Relaxed structures from a DFT study of Cr on Ga's site at the Ga core of the 90° Shockley partial in GaAs (F-43m)

They can include metastable forms and reference structures, such as a clean host or a free molecule. Learned potentials proposed many of the starting structures, and made any amorphous part.

The defect in the dipole's cell (As288CrGa287, net moment 3 μB), relaxed in r2SCAN:
576
Lattice="19.6274 -19.6999 0.0151 21.968 19.6999 -0.0305 0 0 16.0337" pbc="T T T"
As 15.681 -13.527 0.009
Ga 18.004 -12.707 0.01
As 10.981 -10.247 0.021
As 17.97 -10.247 0.007
Ga 20.291 -9.434 0.005
As 20.324 -6.975 0.006
As 27.202 -6.996 0
Ga 22.642 -6.154 0.003
Ga 29.504 -6.204 0.02
Ga 8.598 -6.108 0.017
As 8.51 -3.651 0.018
As 22.763 -3.693 0.001
As 29.56 -3.746 0.013
Ga 3.815 -2.862 0.012
Ga 18.184 -2.863 -0.001
Ga 25.082 -2.865 -0.006
As 3.482 -0.409 0.044
Ga 1.129 0.416 0.002
As 35.446 2.829 0.003
As 7.634 2.885 -0.004
As 21.139 2.871 -0.004
As 14.357 2.996 0.003
Ga 16.638 3.749 0.006
Ga 23.47 3.708 -0.006
Ga 37.759 3.714 -0.014
As 30.602 6.108 0.031
As 16.71 6.184 0.01
As 23.582 6.163 -0.002
Ga 19.003 6.991 0
Ga 25.911 6.978 0.002
Ga 32.939 6.964 -0.001
As 12.133 9.408 -0.01
As 19.023 9.438 0.004
As 25.948 9.44 -0.001
Ga 14.428 10.202 0.028
Ga 21.32 10.266 -0.005
Ga 28.273 10.266 0.01
As 21.281 12.721 -0.01
As 28.248 12.73 -0.006
Ga 16.686 13.463 -0.009
Ga 23.584 13.547 -0.013
As 23.476 16.003 -0.024
Ga 18.848 16.799 -0.021
Ga 7.912 0.413 0.079
Ga 30.587 3.622 0.085
As 14.403 12.642 0.069
Ga 31.87 -3.017 0.215
Ga 13.868 0.616 0.293
As 32.427 -0.627 0.723
Ga 11.662 0.612 1.419
As 34.721 -0.615 1.741
As 12.252 -3.573 1.869
As 28.787 -0.475 1.949
Ga 24.324 0.426 1.931
As 10.977 2.942 1.926
Ga 8.703 7.007 1.949
As 16.985 -16.813 2.008
Ga 19.292 -15.984 2.01
As 19.173 -13.532 2.01
As 26.043 -13.504 1.989
Ga 14.473 -12.738 2.014
Ga 21.48 -12.716 2.006
As 14.466 -10.255 2.007
As 21.441 -10.261 2.006
As 28.306 -10.261 1.99
Ga 30.614 -9.51 2.003
Ga 9.817 -9.385 2.03
Ga 16.802 -9.428 2.013
Ga 23.744 -9.438 2.004
As 30.604 -7.082 2.009
As 16.839 -6.96 2.016
As 23.769 -6.984 2.005
As 9.83 -6.894 2.016
Ga 19.177 -6.15 2.011
Ga 26.073 -6.178 2.001
Ga 12.181 -6.052 1.95
As 5.024 -3.669 2.026
As 19.304 -3.69 2.014
As 26.165 -3.72 1.999
Ga 35.104 -3.034 2.008
Ga 21.641 -2.858 2.001
Ga 28.468 -2.933 2.013
Ga 14.693 -2.808 1.986
As 21.969 -0.41 1.979
Ga 17.507 0.411 2.034
Ga 39.279 0.433 1.962
As 4.235 2.871 1.998
As 17.72 2.868 2.008
As 24.637 2.873 1.987
Ga 34.156 3.577 2.008
Ga 20.021 3.699 2.006
Ga 27.009 3.671 1.998
Ga 6.487 3.758 1.964
Ga 13.219 3.826 1.98
As 27.089 6.141 2
As 34.102 6.078 1.994
As 13.274 6.243 2.007
As 20.129 6.154 2.005
Ga 29.436 6.947 2.041
Ga 15.577 6.987 2.014
Ga 22.436 6.988 2.003
As 15.582 9.422 2.028
As 22.472 9.446 2.002
As 29.463 9.435 2.014
Ga 17.871 10.242 2.009
Ga 24.786 10.273 2.001
As 17.832 12.69 2.007
As 24.76 12.733 1.995
Ga 20.116 13.526 1.996
Ga 27.078 13.571 2.001
As 20.005 15.98 1.982
Ga 22.285 16.819 1.977
As 21.969 19.277 1.968
Ga 32.889 -6.304 2.116
Ga 7.343 -2.788 2.06
As 15.22 -0.4 2.063
Ga 4.631 0.422 2.063
As 31.708 2.773 2.138
As 32.852 -3.872 2.24
As 7.001 -0.339 2.198
Ga 31.032 0.398 2.453
As 11.797 -0.373 3.696
Ga 11.197 -2.756 3.926
As 38.078 -0.427 3.907
Ga 27.642 0.405 3.904
Ga 35.694 0.418 3.877
Ga 9.857 3.813 3.938
As 9.845 6.241 3.949
As 20.436 -16.823 4.016
Ga 22.728 -15.994 4.018
As 15.677 -13.537 4.014
As 22.617 -13.543 4.013
Ga 18.002 -12.715 4.013
Ga 24.908 -12.721 4.008
As 10.983 -10.26 4.026
As 17.972 -10.256 4.013
As 24.864 -10.275 4.009
Ga 27.159 -9.48 3.999
Ga 13.307 -9.386 4.007
Ga 20.292 -9.44 4.011
As 20.326 -6.982 4.011
As 27.157 -7.046 4.007
As 13.327 -6.899 3.988
Ga 29.466 -6.335 4.013
Ga 22.641 -6.156 4.008
Ga 15.684 -6.11 4.023
Ga 8.675 -5.997 4.026
As 29.458 -3.919 4.002
As 36.235 -3.766 4.031
As 22.758 -3.699 4.004
As 15.786 -3.646 4.033
As 8.701 -3.489 4.027
Ga 3.78 -2.877 4.016
Ga 25.072 -2.878 4
Ga 18.167 -2.85 4.02
As 3.426 -0.424 4.011
As 25.342 -0.423 3.975
Ga 1.116 0.422 3.991
Ga 20.881 0.421 4.023
As 28.148 2.829 4.025
As 14.295 2.872 3.964
As 21.159 2.872 4.004
As 35.418 2.861 3.995
As 7.573 3.006 3.988
Ga 16.588 3.685 4.006
Ga 23.489 3.704 3.997
Ga 37.757 3.704 3.976
As 16.684 6.14 4.015
As 23.598 6.166 4.001
Ga 32.941 6.948 4.008
Ga 12.137 7.02 4.007
Ga 18.983 6.962 4.008
Ga 25.927 6.99 4.002
As 12.129 9.446 4.012
As 19.011 9.414 4.008
As 25.97 9.46 4.001
Ga 14.438 10.195 4.04
Ga 21.308 10.251 4.006
Ga 28.301 10.304 4.01
As 21.27 12.706 4
As 28.307 12.788 3.999
Ga 16.687 13.483 4.019
Ga 23.571 13.532 3.996
As 23.452 15.986 3.985
Ga 18.85 16.82 3.979
As 18.537 -0.408 4.074
Ga 14.09 0.4 4.062
Ga 30.569 3.613 4.133
As 30.597 6.099 4.073
As 14.421 12.624 4.08
Ga 31.667 -3.044 4.243
Ga 8.067 0.614 4.256
As 31.152 -0.639 4.771
Ga 10.296 0.603 5.309
As 28.849 -0.623 5.763
As 34.778 -0.478 5.926
Ga 39.244 0.422 5.926
As 10.941 2.921 5.909
As 16.958 -16.821 6.016
Ga 19.272 -15.994 6.02
As 19.161 -13.538 6.022
As 26.043 -13.504 6.025
Ga 14.51 -12.697 6.021
Ga 21.471 -12.723 6.021
As 21.432 -10.267 6.02
As 28.307 -10.256 6.005
As 14.485 -10.229 6.011
Ga 30.609 -9.483 6.032
Ga 9.818 -9.391 6.029
Ga 16.818 -9.421 6.018
Ga 23.734 -9.446 6.014
As 30.602 -7.053 6.04
As 16.854 -6.961 6.015
As 23.755 -6.996 6.016
As 9.829 -6.901 6.027
Ga 19.188 -6.151 6.017
Ga 26.06 -6.208 6.015
Ga 12.178 -6.054 6.013
As 26.126 -3.76 6.013
As 4.997 -3.699 6.011
As 19.316 -3.695 6.015
As 12.236 -3.569 6.015
Ga 28.424 -3.028 5.987
Ga 21.652 -2.864 6.013
Ga 35.078 -2.942 6.018
Ga 7.303 -2.808 6.005
As 21.984 -0.416 6.025
Ga 4.463 0.414 6.039
Ga 24.302 0.437 6.002
As 4.231 2.877 6.009
As 17.707 2.866 6.013
As 24.62 2.882 6.011
Ga 13.232 3.714 5.973
Ga 20.02 3.689 6.006
Ga 26.975 3.699 6.003
Ga 34.236 3.693 6.038
Ga 6.495 3.756 6.016
As 20.126 6.148 6.011
As 13.257 6.163 5.992
As 27.077 6.16 6.014
As 34.156 6.156 6.011
Ga 8.705 7.007 5.967
Ga 15.555 6.958 6.019
Ga 22.436 6.977 6.005
Ga 29.421 6.974 6.049
As 15.574 9.401 6.04
As 22.469 9.435 6.007
As 29.457 9.451 6.022
Ga 17.867 10.22 6.013
Ga 24.783 10.258 6.005
As 17.837 12.667 6.011
As 24.75 12.717 5.998
Ga 20.114 13.529 6.002
Ga 27.065 13.547 5.995
As 20.001 15.987 5.988
Ga 22.283 16.826 5.987
As 21.964 19.285 5.96
Ga 32.898 -6.29 6.094
Ga 14.65 -2.786 6.06
As 6.743 -0.398 6.057
Ga 17.355 0.42 6.073
As 32.866 -3.856 6.173
As 14.977 -0.339 6.192
As 31.909 2.826 6.152
Ga 32.551 0.443 6.459
As 10.159 -0.406 7.583
Ga 10.811 -2.778 7.912
As 25.505 -0.422 7.942
Ga 27.897 0.418 7.9
Ga 35.929 0.393 7.884
Ga 9.87 3.779 7.919
As 20.432 -16.824 8.025
Ga 22.725 -15.997 8.026
As 15.68 -13.528 8.029
As 22.625 -13.54 8.024
Ga 18.004 -12.707 8.03
Ga 24.91 -12.686 8.021
As 10.981 -10.249 8.038
As 17.97 -10.247 8.028
As 24.88 -10.242 8.02
Ga 13.313 -9.407 8.021
Ga 20.291 -9.434 8.025
Ga 27.185 -9.447 8.015
As 20.325 -6.975 8.026
As 27.202 -6.997 8.022
As 13.351 -6.932 8.003
Ga 22.642 -6.154 8.023
Ga 29.504 -6.204 8.038
Ga 8.593 -6.119 8.03
Ga 15.702 -6.134 8.024
As 36.226 -3.794 8.005
As 8.5 -3.665 8.023
As 15.827 -3.679 8.025
As 22.763 -3.693 8.021
As 29.56 -3.745 8.031
Ga 3.804 -2.867 8.025
Ga 18.188 -2.866 8.024
Ga 25.083 -2.865 8.013
As 18.526 -0.421 8.037
As 38.225 -0.435 7.966
Ga 1.099 0.416 8.029
Ga 7.883 0.396 8.04
Ga 20.849 0.422 8.012
As 35.445 2.829 8.021
As 7.63 2.877 7.99
As 21.14 2.871 8.018
As 28.185 2.857 7.984
As 14.373 3.008 8.004
Ga 23.471 3.707 8.014
Ga 37.758 3.714 8.005
Ga 16.652 3.756 8.015
As 30.602 6.107 8.048
As 9.84 6.209 7.962
As 16.714 6.19 8.023
As 23.581 6.162 8.016
Ga 12.138 6.98 7.992
Ga 19.006 6.993 8.016
Ga 25.911 6.976 8.02
Ga 32.94 6.962 8.016
As 12.133 9.411 8.005
As 19.023 9.439 8.02
As 25.946 9.437 8.015
Ga 14.429 10.204 8.044
Ga 21.319 10.265 8.011
Ga 28.271 10.261 8.026
As 21.278 12.72 8.007
As 28.244 12.724 8.009
Ga 16.686 13.464 8.008
Ga 23.58 13.543 8.003
As 23.468 15.998 7.992
Ga 18.847 16.8 7.997
As 3.437 -0.418 8.076
Ga 30.587 3.622 8.102
As 14.403 12.644 8.086
Ga 31.87 -3.017 8.233
Ga 13.916 0.622 8.238
As 32.428 -0.627 8.74
Ga 11.649 0.625 9.166
As 34.721 -0.616 9.759
As 12.222 -3.538 9.89
As 10.987 2.924 9.883
As 16.984 -16.814 10.028
Ga 19.291 -15.985 10.032
As 19.172 -13.532 10.03
As 26.052 -13.52 10.009
Ga 14.472 -12.738 10.035
Ga 21.48 -12.716 10.027
As 14.466 -10.255 10.03
As 21.441 -10.261 10.026
As 28.31 -10.276 10.014
Ga 30.615 -9.515 10.021
Ga 9.817 -9.386 10.046
Ga 16.802 -9.429 10.034
Ga 23.744 -9.437 10.027
As 30.604 -7.086 10.027
As 16.84 -6.96 10.041
As 23.77 -6.984 10.025
As 9.827 -6.895 10.031
Ga 19.177 -6.151 10.032
Ga 26.074 -6.178 10.021
Ga 12.171 -6.029 9.971
As 5.014 -3.677 10.037
As 19.304 -3.69 10.039
As 26.166 -3.72 10.017
Ga 35.104 -3.036 10.025
Ga 21.641 -2.858 10.022
Ga 28.469 -2.934 10.031
Ga 14.67 -2.793 10.002
As 28.789 -0.475 9.967
As 21.97 -0.41 10.009
Ga 24.325 0.426 9.954
Ga 39.275 0.432 9.989
As 4.246 2.871 10.012
As 17.708 2.87 10.027
As 24.636 2.873 10.007
Ga 34.156 3.578 10.026
Ga 6.509 3.737 9.981
Ga 20.014 3.697 10.025
Ga 27.008 3.671 10.016
Ga 13.22 3.825 9.979
As 27.088 6.14 10.018
As 34.102 6.078 10.012
As 13.272 6.242 10.016
As 20.125 6.152 10.022
Ga 8.714 6.987 9.978
Ga 15.575 6.985 10.027
Ga 22.432 6.985 10.021
As 15.581 9.421 10.043
As 22.469 9.443 10.019
As 29.462 9.434 10.031
Ga 17.87 10.241 10.026
Ga 24.783 10.269 10.018
As 17.831 12.689 10.025
As 24.756 12.729 10.011
Ga 20.115 13.525 10.013
Ga 27.073 13.564 10.015
As 20.004 15.978 10
Ga 22.285 16.818 9.997
As 21.963 19.275 10.002
Ga 32.889 -6.306 10.133
Ga 7.332 -2.804 10.06
As 15.16 -0.38 10.092
Ga 4.629 0.42 10.063
Ga 17.465 0.415 10.061
Ga 29.436 6.947 10.058
As 7.002 -0.357 10.165
As 31.708 2.773 10.155
As 32.852 -3.874 10.257
Ga 31.033 0.398 10.47
As 11.59 -0.264 11.499
Ga 11.13 -2.697 11.936
As 38.075 -0.429 11.929
Ga 27.645 0.406 11.922
Ga 35.692 0.417 11.896
Ga 9.893 3.734 11.947
As 20.447 -16.824 12.033
Ga 22.741 -15.999 12.035
As 15.677 -13.539 12.032
As 22.623 -13.548 12.031
Ga 18.002 -12.716 12.031
Ga 24.917 -12.731 12.025
As 10.981 -10.256 12.044
As 17.972 -10.257 12.031
As 24.869 -10.283 12.026
Ga 27.164 -9.487 12.018
Ga 13.302 -9.377 12.025
Ga 20.292 -9.441 12.029
As 27.159 -7.051 12.025
As 20.328 -6.983 12.029
As 13.319 -6.885 12.005
Ga 29.467 -6.338 12.03
Ga 22.641 -6.156 12.026
Ga 15.677 -6.099 12.04
Ga 8.665 -6.008 12.039
As 29.459 -3.921 12.019
As 36.235 -3.769 12.049
As 22.76 -3.7 12.022
As 8.676 -3.506 12.037
Ga 3.788 -2.877 12.034
Ga 25.074 -2.877 12.017
Ga 18.153 -2.846 12.038
As 3.459 -0.423 12.033
As 25.346 -0.423 11.993
Ga 1.137 0.421 12.013
Ga 20.859 0.421 12.042
As 28.149 2.829 12.043
As 14.266 2.883 11.982
As 21.151 2.871 12.023
As 35.417 2.86 12.013
As 7.609 2.953 11.994
Ga 16.569 3.684 12.024
Ga 23.483 3.702 12.015
Ga 37.756 3.702 11.995
As 16.676 6.138 12.031
As 9.864 6.184 11.969
As 23.594 6.164 12.019
Ga 32.941 6.95 12.026
Ga 12.138 7.008 12.022
Ga 18.977 6.96 12.025
Ga 25.924 6.988 12.019
As 12.128 9.436 12.029
As 19.009 9.413 12.025
As 25.967 9.457 12.018
Ga 21.306 10.25 12.023
Ga 28.298 10.3 12.027
As 21.271 12.706 12.017
As 28.3 12.783 12.014
Ga 16.686 13.48 12.037
Ga 23.572 13.533 12.013
As 23.458 15.988 12.003
Ga 18.85 16.818 11.997
As 15.768 -3.632 12.05
As 18.504 -0.402 12.096
Ga 13.933 0.423 12.051
Ga 30.57 3.614 12.15
As 30.597 6.101 12.09
Ga 14.437 10.189 12.057
As 14.42 12.619 12.097
Ga 8.219 0.554 12.151
Ga 31.668 -3.045 12.26
As 31.153 -0.64 12.788
Cr 10.444 0.454 13.485
As 28.85 -0.624 13.78
As 34.775 -0.48 13.943
Ga 39.251 0.421 13.943
As 16.962 -16.822 14.031
Ga 19.277 -15.996 14.034
As 19.163 -13.54 14.038
As 26.057 -13.524 14.035
Ga 14.509 -12.696 14.036
Ga 21.473 -12.725 14.035
As 21.433 -10.269 14.035
As 28.313 -10.275 14.019
As 14.484 -10.227 14.023
Ga 30.61 -9.489 14.048
Ga 9.817 -9.387 14.047
Ga 16.817 -9.418 14.032
Ga 23.735 -9.448 14.027
As 16.852 -6.958 14.027
As 23.756 -6.998 14.031
As 9.824 -6.896 14.043
Ga 26.06 -6.208 14.029
Ga 19.187 -6.15 14.031
Ga 12.163 -6.025 14.022
As 26.127 -3.76 14.029
As 5.008 -3.69 14.032
As 19.313 -3.695 14.026
As 12.202 -3.529 14.02
Ga 28.424 -3.028 14.004
Ga 21.649 -2.864 14.027
Ga 35.077 -2.944 14.035
Ga 7.318 -2.803 14.03
As 21.982 -0.417 14.034
Ga 4.551 0.411 14.042
Ga 24.301 0.438 14.015
As 10.93 2.844 13.963
As 4.253 2.871 14.022
As 17.686 2.865 14.031
As 24.619 2.883 14.026
Ga 6.525 3.729 14.024
Ga 13.208 3.698 14.008
Ga 20.006 3.686 14.023
Ga 26.975 3.7 14.019
As 20.121 6.146 14.028
As 13.248 6.151 14.015
As 27.077 6.161 14.031
As 34.155 6.157 14.028
Ga 15.548 6.948 14.039
Ga 8.72 6.982 13.978
Ga 22.432 6.976 14.022
As 22.469 9.436 14.024
As 29.456 9.453 14.039
Ga 17.864 10.216 14.03
Ga 24.784 10.261 14.022
As 17.837 12.664 14.028
As 24.754 12.721 14.016
Ga 20.114 13.528 14.019
Ga 27.071 13.554 14.014
As 20.005 15.987 14.005
Ga 22.288 16.825 14.005
As 21.976 19.285 13.976
As 30.602 -7.058 14.057
Ga 32.897 -6.294 14.11
Ga 14.619 -2.764 14.071
As 6.872 -0.373 14.057
Ga 17.283 0.423 14.082
Ga 34.235 3.694 14.055
Ga 29.42 6.976 14.066
As 15.57 9.393 14.058
As 32.865 -3.859 14.19
As 14.87 -0.312 14.197
As 31.909 2.826 14.169
Ga 32.549 0.444 14.476
As 10.206 -0.368 15.824
Ga 27.897 0.418 15.915
Ga 35.929 0.393 15.898
As 20.44 -16.825 16.038
Ga 22.734 -16.001 16.035
As 22.629 -13.543 16.036
Ga 24.914 -12.69 16.025
As 24.881 -10.244 16.03
Ga 13.312 -9.404 16.029
Ga 27.185 -9.446 16.021
As 13.349 -6.929 16.003
Ga 15.7 -6.13 16.032
As 36.226 -3.794 16.022
As 15.822 -3.673 16.022
Ga 10.823 -2.76 15.971
As 18.516 -0.419 16.024
As 25.505 -0.422 15.955
As 38.225 -0.436 15.979
Ga 20.842 0.422 16.013
As 28.185 2.858 16
Ga 9.885 3.761 15.962
As 9.844 6.196 15.986
Ga 12.138 6.978 16.016
